Relaxed structures: P-3m1 MgBr2(0001) on R-3m NaYS2(0001)

2 cells of MgBr2(0001) on 2 of NaYS2(0001), with [11-20] along [11-20]; the film is strained by +3.5% and +3.5% in the plane and −2.2% along its normal. The learned potential PET-MAD placed the film on the substrate, for up to three pairs of terminations. DFT then relaxed up to 6 Å on each side of the interface, with the rest of the substrate held and the rest of the film rigid, and the same atoms of each slab alone.

The interface (12 Br, 6 Mg, 6 Na, 12 S and 6 Y atoms), relaxed in r2SCAN+rVV10:
42
Lattice="-1.9793 3.4283 0 -5.9381 -3.4283 0 0 0 50.4" pbc="T T F"
Na -3.988 -0.017 7.026
S -1.995 -1.152 8.375
S -5.93 -1.136 8.437
Y -1.961 1.151 9.888
Y -3.981 -2.298 9.954
S -3.938 0.014 11.429
S -0.023 -0.012 11.431
Na -5.938 -1.143 13.207
Na -1.979 -1.143 13.207
S -3.959 -2.286 14.969
S -1.979 1.143 14.969
Y -3.959 0 16.485
Y 0 0 16.485
S -5.938 -1.143 18
S -1.979 -1.143 18
Na -3.959 -2.286 19.762
Na -1.979 1.143 19.762
S -5.92 -3.417 21.541
S -3.973 -0.007 21.546
Y -1.956 -1.128 23.038
Y -5.958 -1.153 23.08
S -3.954 -2.282 24.596
S -1.976 1.145 24.558
Na -3.931 0.017 25.932
Br -5.885 -1.11 28.195
Br -1.926 -1.112 28.19
Mg -3.918 -2.26 29.651
Mg -1.911 1.182 29.659
Br -5.89 -3.401 31.113
Br -3.897 0.037 31.104
Br -5.87 -1.104 34.345
Br -1.912 -1.104 34.345
Mg -3.889 -2.245 35.794
Mg -1.91 1.183 35.794
Br -7.848 0.04 37.243
Br -3.889 0.04 37.243
Br -5.875 -1.106 40.455
Br -1.916 -1.106 40.455
Mg -3.897 -2.247 41.903
Mg -1.918 1.182 41.903
Br -5.874 -3.391 43.358
Br -3.895 0.037 43.358

The strained slab of P-3m1 MgBr2(0001) alone (12 Br and 6 Mg atoms), relaxed in r2SCAN+rVV10:
18
Lattice="-1.9793 3.4283 0 -5.9381 -3.4283 0 0 0 28.8" pbc="T T F"
Br -5.863 -1.101 6.827
Br -3.883 2.327 6.827
Mg -3.884 -2.242 8.283
Mg -1.905 1.186 8.283
Br -7.841 0.042 9.731
Br -3.883 0.042 9.731
Br -5.859 -1.102 12.961
Br -3.88 2.326 12.961
Mg -5.858 1.185 14.409
Mg -1.899 1.185 14.409
Br -7.837 0.042 15.858
Br -3.878 0.042 15.858
Br -5.864 -1.104 19.07
Br -3.885 2.324 19.07
Mg -5.866 1.184 20.518
Mg -1.907 1.184 20.518
Br -7.843 0.039 21.974
Br -3.884 0.039 21.974
